Relaxed point defects in Na2CaCu2Ge2Se6 (C2)

Each is one defect in a periodic cell, named by the atoms that it adds and removes. Nearby atoms may have rearranged, and its site needn't be the most stable one. Unless it was free, the lattice is the bulk crystal's, which may come from another functional.

Ca in place of one Cu atom (Ca5Cu7Ge8Na8Se24, charge +1), relaxed in r2SCAN+rVV10:
52
Lattice="-5.607 -5.8892 7.7955 -5.607 5.8892 7.7955 -7.9986 -5.8892 -7.831" pbc="T T T"
Ge -7.972 -5.986 -6.599
Na -9.035 -3.949 -3.887
Se -11.342 -7.902 -1.99
Se -7.906 -6.047 -1.98
Se -11.315 -3.982 -1.945
Se -7.928 -1.959 -1.873
Cu -6.886 -4.009 -1.374
Ge -10.157 -5.998 -1.258
Ca -13.529 -8.034 -0.03
Ca -3.423 -1.97 0.025
Ca -10.123 -1.946 0.03
Ca -13.575 -4.048 0.063
Ge -10.177 -5.981 1.168
Cu -6.771 -4.024 1.431
Ge -6.758 -0.093 1.364
Se -12.471 -9.906 1.906
Se -9.035 -7.921 1.89
Se -12.414 -6 1.919
Se -9.083 -3.994 1.872
Se -12.438 -2.051 1.858
Se -5.607 -2.053 1.997
Se -2.216 -0.144 2.034
Se -9.026 -0.132 2.076
Na -11.35 -7.929 3.886
Na -11.321 -3.937 3.879
Na -4.437 -3.936 3.906
Na -14.641 -2.207 3.864
Na -7.902 -2.177 3.932
Na -8.21 2.051 3.908
Cu -5.487 1.629 4.759
Se -16.92 -5.954 5.876
Se -10.146 -5.974 5.861
Se -6.69 -4.028 5.873
Se -10.174 -2.036 5.901
Se -6.751 -0.129 5.857
Se -6.645 3.737 5.86
Se -13.466 -3.941 6.008
Se -10.172 1.95 5.951
Cu -15.786 -3.962 6.444
Cu -8.984 -3.995 6.439
Ge -9.064 -0.055 6.568
Ge -12.367 -5.922 6.706
Ca -12.328 -2.023 7.915
Ge -8.987 -0.073 8.99
Cu -15.772 -4.047 9.191
Cu -8.977 -4.023 9.363
Se -7.79 -2.023 9.667
Se -7.883 1.899 9.666
Se -11.213 -0.108 9.83
Se -11.27 -4.018 10.068
Na -9.823 -1.832 11.695
Ge -11.203 -0.11 14.392

Ca in place of one Cu atom (Ca5Cu7Ge8Na8Se24, charge -1), loosely relaxed in r2SCAN+rVV10:
52
Lattice="-5.607 -5.8892 7.7955 -5.607 5.8892 7.7955 -7.9986 -5.8892 -7.831" pbc="T T T"
Ge -8.031 -5.972 -6.615
Na -9.042 -3.919 -3.952
Se -11.329 -7.923 -2.055
Se -7.939 -6.027 -2.006
Se -11.297 -3.984 -1.977
Se -7.896 -1.981 -1.863
Cu -6.874 -4.04 -1.283
Ge -10.178 -6.015 -1.249
Ca -13.511 -8.04 -0.118
Ca -10.144 -1.933 -0.05
Ca -3.423 -1.98 0.017
Ca -13.533 -4.036 0.065
Ge -10.217 -6.008 1.205
Cu -7.069 -3.917 1.407
Ge -6.767 -0.086 1.368
Se -12.434 -9.913 1.83
Se -12.377 -1.971 1.827
Se -9.041 -7.948 1.932
Se -12.457 -6.067 1.929
Se -9.33 -3.911 1.928
Se -5.687 -2.085 1.951
Se -9.047 -0.176 2.025
Se -2.264 -0.174 2.073
Na -4.484 -3.997 3.772
Na -14.626 -2.173 3.84
Na -11.318 -8.003 3.929
Na -11.402 -3.883 3.966
Na -7.963 -2.087 4.013
Na -8.281 1.873 3.988
Cu -5.516 1.637 4.79
Se -16.977 -5.981 5.825
Se -6.711 -4.037 5.789
Se -6.661 3.73 5.821
Se -10.14 -5.924 5.879
Se -6.78 -0.094 5.935
Se -13.505 -3.949 6.027
Se -10.128 -1.955 6.024
Se -10.153 1.875 6.07
Cu -15.832 -4.007 6.42
Cu -8.978 -3.942 6.543
Ge -12.361 -5.917 6.713
Ge -9.044 -0.046 7.065
Ca -12.345 -1.974 7.909
Cu -15.743 -4.062 9.184
Cu -9.102 -4.103 9.378
Se -7.617 -2.348 9.49
Ge -8.857 -0.073 9.632
Se -7.696 2.152 9.581
Se -11.58 0.003 9.695
Se -11.347 -3.993 10.095
Na -9.99 -1.791 11.551
Ge -11.261 -0.107 14.362

Ca in place of one Cu atom (Ca5Cu7Ge8Na8Se24, charge -3), relaxed in r2SCAN+rVV10:
52
Lattice="-5.607 -5.8892 7.7955 -5.607 5.8892 7.7955 -7.9986 -5.8892 -7.831" pbc="T T T"
Na -9.103 -3.986 -4.097
Se -7.577 -6.046 -2.56
Se -11.298 -7.826 -2.1
Se -11.189 -3.976 -2.032
Se -7.896 -2.074 -1.898
Cu -6.738 -4.085 -1.584
Ge -9.823 -6.01 -1.265
Ca -13.381 -7.99 0.001
Ca -10.088 -2.042 0.007
Ca -3.453 -1.92 -0.026
Ca -13.483 -4.219 0.352
Ge -10.674 -5.864 1.171
Ge -6.759 -0.056 1.299
Cu -6.777 -4.056 1.449
Se -12.196 -9.798 1.741
Se -12.175 -2.35 1.844
Ge -13.502 -0.165 1.817
Se -2.617 0.04 1.763
Se -9.081 -7.644 1.917
Se -9.07 -4.01 1.873
Se -5.636 -2.052 1.969
Se -9.007 -0.099 2.02
Se -12.869 -6.1 2.45
Na -11.333 -8.033 3.815
Na -14.689 -2.182 3.765
Na -8.068 2.264 3.83
Na -11.308 -4.011 3.902
Na -7.949 -2.288 3.912
Na -4.496 -3.986 4.028
Cu -5.496 1.72 5.369
Se -10.182 -5.999 5.759
Se -6.698 -0.242 5.833
Se -16.928 -5.984 5.94
Se -10.01 1.928 5.875
Se -6.619 -4.117 6.026
Se -13.518 -3.983 5.952
Se -10.095 -2.14 5.993
Se -6.626 3.732 6.06
Cu -15.851 -3.917 6.433
Ge -12.398 -5.975 6.642
Cu -8.919 -4.137 6.575
Ge -9 -0.111 6.562
Ca -12.609 -1.799 7.687
Ge -8.978 -0.056 8.988
Cu -15.483 -3.889 9.13
Cu -9.282 -3.845 9.157
Se -7.859 -2.046 9.605
Se -8.007 1.998 9.667
Se -11.525 -3.797 9.768
Se -11.23 -0.157 9.751
Na -9.901 -1.901 11.755
Ge -11.11 -0.134 14.856

Ca in place of one Cu atom (Ca5Cu7Ge8Na8Se24, charge -2, atomic moments summing to 0.7 μB), loosely relaxed in r2SCAN+rVV10:
52
Lattice="-5.607 -5.8892 7.7955 -5.607 5.8892 7.7955 -7.9986 -5.8892 -7.831" pbc="T T T"
Ge -7.941 -5.994 -6.297
Na -9.06 -3.947 -4.023
Se -7.581 -6.07 -2.593
Se -11.286 -7.817 -2.073
Se -11.205 -3.966 -1.974
Se -7.903 -2.074 -1.883
Cu -6.725 -4.088 -1.69
Ge -9.784 -6.005 -1.267
Ca -13.33 -7.943 0.044
Ca -10.095 -2.025 0.031
Ca -3.447 -1.949 0.022
Ca -13.453 -4.188 0.34
Ge -10.659 -5.936 1.161
Ge -6.776 -0.068 1.299
Cu -6.856 -4.075 1.521
Se -12.296 -9.799 1.881
Se -9.096 -7.714 1.921
Se -9.168 -4.028 1.911
Se -12.287 -2.185 1.886
Se -5.668 -2.075 1.958
Se -9.023 -0.097 2.035
Se -2.47 -0.125 1.987
Se -12.835 -6.038 2.471
Na -14.684 -2.208 3.774
Na -8.055 2.191 3.795
Na -11.297 -7.958 3.875
Na -11.326 -3.973 3.918
Na -7.967 -2.255 3.895
Na -4.479 -3.932 3.986
Cu -5.494 1.712 5.338
Se -10.159 -5.983 5.843
Se -16.911 -5.974 5.897
Se -10.127 -2.091 5.946
Se -6.695 -0.234 5.855
Se -9.991 1.957 5.877
Se -13.51 -3.983 5.956
Se -6.629 -4.037 6.002
Se -6.645 3.737 6.012
Cu -15.84 -3.913 6.409
Cu -8.935 -4.053 6.502
Ge -9.007 -0.094 6.554
Ge -12.406 -5.975 6.654
Ca -12.604 -1.806 7.689
Ge -9.002 -0.092 8.976
Cu -9.132 -4.005 9.236
Cu -15.603 -3.918 9.159
Se -7.845 -2.078 9.591
Se -7.987 1.935 9.661
Se -11.421 -3.864 9.758
Se -11.252 -0.164 9.765
Na -9.868 -1.926 11.725
Ge -11.132 -0.117 14.634

Ca in place of one Ge atom (Ca5Cu8Ge7Na8Se24, charge +2, atomic moments summing to 1.5 μB), loosely relaxed in r2SCAN+rVV10:
52
Lattice="-5.607 -5.8892 7.7955 -5.607 5.8892 7.7955 -7.9986 -5.8892 -7.831" pbc="T T T"
Ca -8.012 -5.929 -7.605
Na -8.877 -4.204 -4.031
Se -11.349 -7.836 -1.917
Se -8.091 -2.01 -1.947
Se -7.913 -5.994 -1.813
Se -11.258 -4.019 -1.791
Cu -6.902 -3.924 -1.277
Ge -10.154 -5.982 -1.077
Ca -13.473 -7.857 0.047
Ca -10.25 -2.014 0.044
Ca -3.499 -1.924 -0.022
Ge -6.849 -0.108 1.178
Ge -10.203 -5.943 1.344
Cu -13.365 -3.986 1.407
Cu -6.834 -4.06 1.577
Se -12.336 -9.866 1.762
Se -12.477 -1.955 1.93
Se -5.708 -2.034 1.945
Se -2.319 -0.16 1.935
Se -9.129 -3.929 1.981
Se -9.102 -0.076 1.98
Se -9 -7.827 2.122
Se -12.453 -6.032 2.105
Na -4.179 -3.481 3.78
Na -11.426 -8.162 3.884
Na -11.421 -3.811 3.933
Na -14.599 -1.961 3.9
Na -7.984 -2.027 3.98
Na -7.996 1.868 4.005
Se -17.064 -6.047 5.616
Se -10.278 -6.028 5.726
Se -6.723 -3.994 5.79
Se -6.76 3.826 5.808
Se -13.658 -3.956 6.029
Se -6.869 -0.118 5.985
Se -10.201 1.889 6.044
Se -10.193 -2.093 6.055
Cu -15.998 -4.051 6.333
Cu -9.027 -4.128 6.32
Cu -5.572 1.802 6.409
Ge -12.511 -5.981 6.549
Ge -9.133 -0.095 6.764
Ca -12.456 -2.046 7.913
Cu -9.058 -4.141 9.111
Cu -15.646 -3.883 9.072
Ge -8.827 -0.101 9.201
Se -7.707 1.968 9.63
Se -11.347 -4.041 9.737
Se -7.798 -2.184 9.7
Se -11.185 -0.074 10.113
Na -9.821 -2.603 11.675
Ge -11.353 -0.097 12.703

Ca in place of one Ge atom (Ca5Cu8Ge7Na8Se24, charge -2), loosely relaxed in r2SCAN+rVV10:
52
Lattice="-5.607 -5.8892 7.7955 -5.607 5.8892 7.7955 -7.9986 -5.8892 -7.831" pbc="T T T"
Ca -8.011 -5.947 -6.156
Na -9.18 -3.785 -3.894
Se -8.01 -5.996 -2.112
Se -11.357 -7.972 -1.98
Se -11.371 -3.96 -1.922
Se -7.978 -2.039 -1.902
Cu -6.818 -4.053 -1.456
Ge -10.258 -5.979 -1.3
Ca -13.56 -7.98 -0.048
Ca -10.348 -1.95 -0.026
Ca -3.274 -1.91 0.045
Ge -10.193 -5.96 1.124
Ge -6.809 -0.107 1.226
Cu -6.75 -4.112 1.277
Cu -13.575 -3.98 1.391
Se -9.036 -3.969 1.714
Se -5.669 -2.097 1.843
Se -8.925 -7.803 1.89
Se -12.429 -5.998 1.886
Se -9.072 -0.113 1.947
Se -12.352 -9.517 2.025
Se -12.189 -2.262 2.145
Se -2.649 -0.224 2.308
Na -4.514 -3.952 3.844
Na -7.914 -2.17 3.828
Na -11.239 -7.894 3.924
Na -11.197 -4.114 3.88
Na -14.696 -2.286 3.875
Na -7.968 1.92 3.881
Se -16.959 -6.04 5.594
Se -6.836 3.891 5.669
Se -6.693 -3.968 5.771
Se -10.18 -2.013 5.812
Se -6.76 -0.138 5.77
Se -10.158 -5.996 5.872
Se -13.498 -3.999 5.896
Se -10.103 1.951 5.96
Cu -15.826 -4.094 6.334
Cu -5.712 1.925 6.316
Cu -8.981 -3.986 6.356
Ge -9.002 -0.085 6.541
Ge -12.431 -5.992 6.61
Ca -12.42 -1.957 7.697
Ge -8.942 -0.118 8.957
Cu -9.086 -4.086 9.286
Cu -15.702 -3.932 9.254
Se -11.425 -3.925 9.638
Se -7.853 -2.111 9.632
Se -7.88 1.9 9.645
Se -11.191 -0.163 9.711
Na -10.15 -2.162 11.651
Ge -11.211 -0.115 14.419

Ca in place of one Ge atom (Ca5Cu8Ge7Na8Se24, charge -4), relaxed in r2SCAN+rVV10:
52
Lattice="-5.607 -5.8892 7.7955 -5.607 5.8892 7.7955 -7.9986 -5.8892 -7.831" pbc="T T T"
Ca -7.961 -5.941 -6.1
Na -9.224 -3.864 -3.712
Se -7.605 -5.956 -2.079
Ge -10.346 -6.022 -1.903
Se -11.512 -8.304 -1.789
Se -7.951 -2.048 -1.849
Se -11.642 -3.801 -1.699
Cu -6.619 -3.951 -1.467
Ca -13.589 -7.985 0.035
Ca -10.372 -1.976 0.033
Ca -3.268 -1.926 0.079
Ge -10.218 -5.982 0.663
Cu -6.766 -4.116 1.201
Ge -6.832 -0.086 1.239
Cu -13.554 -3.955 1.325
Se -9.057 -4.066 1.65
Se -9.021 -7.795 1.779
Se -12.372 -5.969 1.774
Se -5.701 -2.097 1.848
Se -9.097 -0.092 1.984
Se -12.436 -9.503 2.181
Se -12.214 -2.25 2.236
Se -2.61 -0.216 2.293
Na -11.19 -7.785 3.847
Na -11.123 -4.21 3.784
Na -7.957 -2.243 3.802
Na -7.934 2.035 3.809
Na -4.525 -3.97 3.902
Na -14.752 -2.24 3.974
Se -16.891 -6.106 5.543
Se -6.917 4.058 5.68
Se -6.72 -3.974 5.847
Se -10.16 -2.073 5.844
Se -6.757 -0.143 5.779
Se -10.162 -6.046 5.902
Se -13.406 -3.962 5.868
Se -9.929 2.009 5.915
Cu -15.688 -4.222 6.298
Cu -8.995 -4.047 6.371
Cu -5.969 2.01 6.369
Ge -8.995 -0.11 6.523
Ge -12.438 -5.977 6.619
Ca -12.436 -1.882 7.71
Ge -8.956 -0.118 8.962
Cu -9.063 -4.065 9.323
Cu -15.81 -3.946 9.263
Se -11.406 -3.907 9.636
Se -7.863 -2.085 9.727
Se -7.857 1.89 9.658
Se -11.191 -0.132 9.761
Na -10.175 -2.193 11.741
Ge -11.107 -0.089 14.469

Ca in place of one Ge atom (Ca5Cu8Ge7Na8Se24, charge +1, atomic moments summing to 0.8 μB), loosely relaxed in r2SCAN+rVV10:
52
Lattice="-5.607 -5.8892 7.7955 -5.607 5.8892 7.7955 -7.9986 -5.8892 -7.831" pbc="T T T"
Na -8.893 -4.234 -4.064
Se -11.351 -7.834 -1.917
Se -8.09 -2.012 -1.945
Se -7.914 -6.008 -1.829
Se -11.237 -4.019 -1.792
Cu -6.899 -3.932 -1.303
Ge -10.149 -5.99 -1.065
Ca -3.509 -1.941 -0.036
Ca -13.472 -7.835 0.071
Ca -10.253 -2.006 0.073
Ca -13.626 -0.058 0.234
Ge -6.837 -0.099 1.185
Ge -10.183 -5.966 1.36
Cu -13.411 -3.943 1.421
Cu -6.814 -4.05 1.582
Se -12.41 -9.833 1.749
Se -5.686 -2.031 1.939
Se -12.417 -1.941 1.943
Se -2.355 -0.203 1.923
Se -9.107 -3.937 1.974
Se -9.066 -0.077 1.994
Se -8.965 -7.849 2.105
Se -12.439 -5.99 2.086
Na -11.438 -8.144 3.833
Na -4.176 -3.491 3.786
Na -11.415 -3.806 3.899
Na -14.584 -1.97 3.851
Na -7.977 -2.027 3.967
Na -7.986 1.873 3.997
Se -17.064 -6.033 5.623
Se -10.277 -6.033 5.711
Se -6.724 -3.996 5.8
Se -6.749 3.814 5.821
Se -13.657 -3.969 5.991
Se -10.192 -2.097 6.037
Se -6.868 -0.113 5.985
Se -10.2 1.88 6.009
Cu -9.028 -4.134 6.317
Cu -15.995 -4.04 6.377
Cu -5.552 1.792 6.439
Ge -12.507 -5.98 6.55
Ge -9.136 -0.098 6.762
Ca -12.469 -2.07 7.897
Cu -9.016 -4.13 9.145
Cu -15.714 -3.916 9.18
Ge -8.861 -0.083 9.204
Se -7.761 1.982 9.616
Se -11.331 -4.027 9.726
Se -7.81 -2.149 9.709
Se -11.203 -0.088 10.113
Na -9.822 -2.595 11.688
Ge -11.352 -0.099 12.719

Ca in place of one Ge atom (Ca5Cu8Ge7Na8Se24, charge -1, atomic moments summing to 0.7 μB), loosely relaxed in r2SCAN+rVV10:
52
Lattice="-5.607 -5.8892 7.7955 -5.607 5.8892 7.7955 -7.9986 -5.8892 -7.831" pbc="T T T"
Ca -7.97 -5.947 -6.15
Na -9.183 -3.768 -3.887
Se -8.007 -5.997 -2.133
Se -11.364 -7.968 -1.979
Se -11.368 -3.965 -1.921
Se -7.96 -2.031 -1.914
Cu -6.822 -4.056 -1.46
Ge -10.251 -5.982 -1.314
Ca -10.29 -1.972 -0.045
Ca -3.318 -1.933 0.066
Ge -10.178 -5.963 1.114
Ge -6.82 -0.083 1.221
Cu -6.739 -4.087 1.275
Cu -13.58 -4.037 1.366
Se -9.027 -3.989 1.739
Se -8.925 -7.813 1.898
Se -12.415 -6.025 1.927
Se -5.693 -2.064 1.878
Se -12.371 -9.451 1.987
Se -9.087 -0.098 1.954
Se -12.198 -2.333 2.075
Se -2.621 -0.23 2.293
Na -4.522 -3.95 3.849
Na -7.933 -2.163 3.833
Na -11.187 -4.108 3.905
Na -14.711 -2.305 3.871
Na -7.961 1.929 3.89
Na -11.207 -7.911 3.955
Se -16.946 -6.033 5.614
Se -6.767 -0.132 5.749
Se -6.822 3.9 5.747
Se -6.704 -3.97 5.791
Se -10.183 -2.01 5.803
Se -10.146 -5.998 5.886
Se -13.491 -3.992 5.89
Se -10.107 1.947 5.958
Cu -15.816 -4.079 6.319
Cu -5.701 1.912 6.298
Cu -8.992 -3.979 6.357
Ge -9.008 -0.085 6.529
Ge -12.422 -5.982 6.606
Ca -5.601 -2.045 7.74
Ca -12.416 -1.945 7.692
Ge -8.969 -0.14 8.944
Cu -9.088 -4.107 9.301
Cu -15.735 -3.924 9.257
Se -11.423 -3.914 9.648
Se -7.866 -2.123 9.626
Se -11.203 -0.152 9.72
Se -7.889 1.854 9.651
Na -10.151 -2.153 11.658
Ge -11.189 -0.084 14.398

Ca in place of one Ge atom (Ca5Cu8Ge7Na8Se24, charge -3, atomic moments summing to 0.7 μB), loosely relaxed in r2SCAN+rVV10:
52
Lattice="-5.607 -5.8892 7.7955 -5.607 5.8892 7.7955 -7.9986 -5.8892 -7.831" pbc="T T T"
Ca -7.976 -5.945 -6.048
Na -9.231 -3.806 -3.797
Se -7.763 -6.01 -2.194
Se -11.445 -8.159 -1.934
Se -7.959 -2.051 -1.877
Se -11.53 -3.829 -1.847
Ge -10.276 -5.99 -1.624
Cu -6.728 -4.03 -1.497
Ca -13.563 -7.965 -0.018
Ca -10.347 -1.971 0.006
Ca -3.263 -1.909 0.092
Ge -10.204 -5.972 0.871
Cu -6.746 -4.094 1.222
Ge -6.819 -0.091 1.24
Cu -13.569 -3.969 1.339
Se -9.034 -4.026 1.681
Se -8.976 -7.802 1.825
Se -12.394 -5.974 1.828
Se -5.679 -2.086 1.863
Se -9.083 -0.105 1.975
Se -12.395 -9.476 2.099
Se -12.181 -2.285 2.18
Se -2.642 -0.223 2.351
Na -11.139 -4.182 3.83
Na -7.929 -2.216 3.82
Na -11.195 -7.815 3.881
Na -4.531 -3.991 3.87
Na -14.729 -2.289 3.924
Na -7.949 1.992 3.851
Se -16.948 -6.076 5.612
Se -6.894 3.992 5.692
Se -6.702 -3.971 5.831
Se -10.169 -2.045 5.825
Se -6.758 -0.134 5.758
Se -10.154 -6.026 5.913
Se -13.453 -4 5.876
Se -10.016 1.984 5.951
Cu -15.756 -4.165 6.319
Cu -5.855 1.978 6.347
Cu -8.986 -4.014 6.365
Ge -8.995 -0.099 6.522
Ge -12.431 -5.994 6.623
Ca -12.447 -1.919 7.68
Ge -8.951 -0.124 8.947
Cu -9.081 -4.079 9.343
Cu -15.761 -3.948 9.276
Se -11.422 -3.902 9.632
Se -7.857 -2.098 9.675
Se -11.2 -0.147 9.708
Se -7.869 1.88 9.653
Na -10.184 -2.139 11.688
Ge -11.179 -0.102 14.499

Ca in place of one Se atom (Ca5Cu8Ge8Na8Se23, charge +2), loosely relaxed in r2SCAN+rVV10:
52
Lattice="-5.607 -5.8892 7.7955 -5.607 5.8892 7.7955 -7.9986 -5.8892 -7.831" pbc="T T T"
Na -9.213 -3.938 -4.001
Se -11.427 -7.925 -1.95
Se -7.985 -6.027 -1.985
Se -11.279 -3.892 -1.991
Se -7.947 -2.037 -2.009
Cu -6.81 -4.021 -1.447
Ge -10.314 -5.948 -1.3
Ca -10.16 -1.938 -0.132
Ca -3.371 -1.949 -0.014
Ca -13.521 -8.032 0.135
Ge -10.226 -5.907 1.123
Ge -6.731 -0.095 1.187
Cu -6.856 -3.986 1.389
Ge -13.354 -0.51 1.423
Se -9.182 -3.88 1.829
Se -9.068 -7.851 1.855
Se -12.477 -5.851 1.896
Se -5.625 -2.054 1.899
Se -9.056 -0.097 1.938
Se -12.5 -9.985 1.999
Se -2.134 -0.202 1.971
Na -11.374 -7.845 3.756
Na -7.786 2.13 3.821
Na -11.31 -4.088 3.862
Na -4.589 -4.033 3.937
Na -14.914 -2.217 3.856
Na -7.74 -2.234 3.947
Ca -11.296 -0.036 3.912
Se -16.962 -5.956 5.789
Se -10.19 -6.028 5.774
Se -10.119 -2.032 5.779
Se -10.082 1.919 5.784
Se -13.501 -3.964 5.85
Se -6.777 3.978 5.858
Se -6.672 -0.089 6.049
Se -6.682 -4.001 6.086
Cu -5.583 2.019 6.154
Cu -9.003 -4.097 6.384
Cu -15.809 -3.979 6.373
Ge -12.438 -5.975 6.546
Ge -8.996 -0.074 6.622
Ca -12.409 -2.063 7.783
Cu -6.203 0.878 8.285
Ge -9.11 -0.085 9.04
Cu -8.877 -4.118 9.13
Cu -15.812 -3.959 9.185
Se -11.215 -4.022 9.648
Se -7.91 1.876 9.618
Se -7.918 -2.03 9.688
Se -11.369 -0.114 9.749
Na -10.125 -2.01 11.677
Ge -11.146 -0.099 14.612

Ca in place of one Se atom (Ca5Cu8Ge8Na8Se23, charge +4), loosely relaxed in r2SCAN+rVV10:
52
Lattice="-5.607 -5.8892 7.7955 -5.607 5.8892 7.7955 -7.9986 -5.8892 -7.831" pbc="T T T"
Ge -7.991 -5.959 -6.661
Na -9.125 -3.879 -3.978
Se -11.35 -4.107 -2.105
Se -7.965 -6.019 -1.976
Se -7.94 -2.073 -1.917
Se -11.328 -8.064 -1.729
Cu -6.755 -4.032 -1.427
Ge -10.25 -5.978 -1.228
Ca -10.309 -2.224 -0.207
Ca -3.315 -2.058 -0.068
Cu -10.738 -8.878 0.467
Ge -6.336 -0.075 1.079
Ge -10.108 -5.887 1.196
Cu -6.7 -3.98 1.329
Cu -13.568 -4.031 1.429
Se -9.068 -7.913 1.848
Se -9.007 -3.869 1.835
Se -12.36 -9.945 1.929
Se -12.372 -5.966 1.939
Se -12.389 -2.009 1.91
Se -5.522 -2.04 1.964
Se -2.21 -0.16 1.983
Na -11.307 -7.905 3.831
Na -11.205 -4.086 3.848
Na -4.433 -4.056 3.92
Na -7.675 -2.302 3.933
Na -14.788 -2.177 3.858
Ca -11.4 -0.121 3.941
Na -7.732 2.192 3.875
Se -16.901 -6.102 5.736
Se -6.711 -0.129 5.703
Se -10.057 1.843 5.733
Se -10.114 -6.071 5.798
Se -13.388 -3.959 5.843
Se -10.09 -2.06 5.787
Se -6.695 3.874 5.884
Se -6.626 -3.959 5.961
Cu -15.668 -4.183 6.13
Cu -8.939 -4.111 6.295
Cu -5.619 1.852 6.376
Ge -12.406 -6 6.469
Ge -8.9 -0.117 6.556
Ca -12.377 -1.999 7.787
Ca -5.688 -1.923 7.863
Ge -8.989 -0.073 8.984
Cu -8.87 -4.057 9.097
Se -11.191 -3.945 9.676
Se -7.88 -2.025 9.729
Se -11.239 -0.096 9.727
Se -7.881 1.91 9.658
Na -10.081 -2.069 11.675
Ge -11.138 -0.078 14.353

Ca in place of one Se atom (Ca5Cu8Ge8Na8Se23, charge +3, atomic moments summing to 0.6 μB), relaxed in r2SCAN+rVV10:
52
Lattice="-5.607 -5.8892 7.7955 -5.607 5.8892 7.7955 -7.9986 -5.8892 -7.831" pbc="T T T"
Ge -7.968 -5.972 -6.672
Na -9.122 -3.861 -3.959
Se -11.32 -4.059 -2.05
Se -7.934 -6.025 -1.971
Se -7.895 -2.043 -1.977
Se -11.309 -8.067 -1.745
Cu -6.746 -4.014 -1.43
Ge -10.225 -5.974 -1.239
Ca -10.177 -2.151 -0.197
Ca -3.383 -1.999 -0.05
Cu -10.698 -8.907 0.445
Ge -10.095 -5.896 1.183
Ge -6.849 -0.099 1.343
Cu -13.55 -4.016 1.408
Cu -6.687 -3.946 1.353
Se -9.003 -3.892 1.849
Se -12.349 -9.939 1.907
Se -9.063 -7.921 1.851
Se -12.368 -5.966 1.908
Se -12.339 -2.008 1.886
Se -5.53 -2.002 1.939
Se -2.178 -0.161 1.999
Na -11.302 -7.852 3.848
Na -7.688 2.114 3.829
Na -11.223 -4.115 3.874
Na -4.469 -3.995 3.867
Na -7.652 -2.262 3.904
Na -14.733 -2.204 3.873
Ca -11.372 -0.102 3.923
Se -16.93 -6.122 5.696
Se -6.685 -0.135 5.726
Se -10.041 1.862 5.717
Se -10.142 -6.043 5.821
Se -13.385 -3.999 5.848
Se -10.066 -2.04 5.768
Se -6.733 3.851 5.891
Se -6.63 -3.966 5.951
Cu -15.671 -4.22 6.1
Cu -8.945 -4.102 6.321
Cu -5.602 1.858 6.381
Ge -8.889 -0.094 6.551
Ge -12.388 -6.005 6.66
Ca -12.356 -2.059 7.786
Ca -5.67 -1.947 7.859
Ge -8.979 -0.064 8.981
Cu -8.868 -4.077 9.095
Se -11.192 -4.018 9.613
Se -7.867 1.934 9.63
Se -7.879 -2.032 9.717
Se -11.233 -0.093 9.691
Na -10.157 -2.133 11.607
Ge -11.159 -0.103 14.332

Cu in place of one Na atom (Ca4Cu9Ge8Na7Se24, charge -2), relaxed in r2SCAN+rVV10:
52
Lattice="-5.607 -5.8892 7.7955 -5.607 5.8892 7.7955 -7.9986 -5.8892 -7.831" pbc="T T T"
Ge -8.041 -6.027 -6.58
Cu -8.383 -3.991 -3.803
Se -8.112 -5.892 -2.256
Se -8.053 -1.921 -2.099
Se -11.527 -7.92 -1.877
Se -11.488 -3.929 -1.786
Cu -6.878 -3.921 -1.666
Ge -10.344 -5.932 -1.338
Ca -3.442 -2.151 -0.131
Ca -10.182 -1.983 -0.052
Ge -10.166 -5.988 1.087
Ge -6.711 -0.033 1.157
Cu -13.591 -4.021 1.351
Cu -6.739 -4.038 1.355
Se -9.011 -7.943 1.8
Se -9.065 -3.991 1.8
Se -12.453 -9.942 1.856
Se -12.396 -5.997 1.942
Se -12.407 -2.038 1.892
Se -5.607 -2.025 1.866
Se -2.294 -0.352 1.911
Se -8.965 -0.139 1.938
Se -15.436 -8.452 2.751
Na -11.314 -7.943 3.783
Na -4.481 -3.998 3.829
Na -11.322 -3.947 3.849
Na -14.828 -2.24 3.806
Na -7.842 1.913 3.835
Na -7.888 -2.101 3.875
Se -10.194 1.962 5.623
Se -10.18 -5.995 5.744
Se -10.228 -1.984 5.686
Se -17.016 -5.967 5.818
Se -6.831 -0.143 5.801
Se -6.815 3.921 5.778
Se -13.545 -3.907 5.9
Se -6.731 -3.912 5.966
Cu -9.071 -3.963 6.231
Cu -15.864 -3.963 6.387
Ge -12.428 -5.944 6.531
Cu -5.806 1.877 6.454
Ge -9.122 -0.006 6.607
Ca -12.356 -1.866 7.672
Ca -5.95 -1.98 8.078
Ge -8.799 -0.436 9.04
Cu -15.762 -4.075 9.14
Cu -8.9 -4.106 9.627
Se -11.231 -3.881 9.588
Se -7.91 1.844 9.569
Se -11.202 -0.138 9.718
Na -10.046 -2.11 11.717
Ge -11.274 -0.061 14.414

Cu in place of one Na atom (Ca4Cu9Ge8Na7Se24, charge -4), loosely relaxed in r2SCAN+rVV10:
52
Lattice="-5.607 -5.8892 7.7955 -5.607 5.8892 7.7955 -7.9986 -5.8892 -7.831" pbc="T T T"
Ge -7.988 -5.981 -6.589
Cu -8.746 -3.647 -3.129
Se -8.238 -5.992 -2.52
Se -11.635 -7.805 -1.882
Se -11.477 -3.899 -1.712
Cu -6.594 -4.583 -1.588
Ge -10.305 -5.929 -1.29
Se -7.816 -2.644 -1.134
Ca -3.526 -2.064 -0.196
Ca -10.241 -1.963 0.113
Ge -6.685 0.012 0.775
Cu -6.912 -3.843 0.851
Ge -10.117 -5.941 1.176
Cu -13.577 -4.027 1.357
Se -12.276 -9.927 1.645
Se -5.626 -1.906 1.816
Se -2.266 -0.269 1.829
Se -9 -7.884 1.924
Se -12.394 -6.007 1.926
Se -8.853 -0.068 1.888
Se -9.163 -3.969 2.046
Se -12.447 -2.022 1.989
Se -15.298 -8.398 2.859
Na -4.511 -3.9 3.767
Na -14.92 -2.292 3.782
Na -7.831 -2.058 3.833
Na -7.697 1.827 3.752
Na -11.718 -8.102 3.917
Na -11.411 -3.957 3.989
Se -10.028 1.867 5.543
Se -10.132 -5.993 5.705
Se -6.801 3.899 5.749
Se -16.957 -5.997 5.758
Se -10.15 -2.026 5.77
Se -6.764 -0.197 5.857
Ge -12.698 -5.983 6.043
Se -6.651 -3.947 5.955
Se -13.717 -3.58 6.109
Cu -8.99 -4.023 6.273
Cu -16.028 -3.895 6.349
Cu -5.802 1.875 6.459
Ge -9.038 -0.047 6.631
Ca -12.371 -1.731 7.723
Ca -5.919 -2.026 8.111
Cu -15.569 -4.01 8.924
Ge -8.935 -0.348 9.098
Se -11.168 -3.852 9.463
Se -7.915 1.914 9.472
Cu -8.811 -3.981 9.615
Se -11.327 0.16 9.623
Na -10.01 -2.113 11.643
Ge -11.211 -0.114 14.394
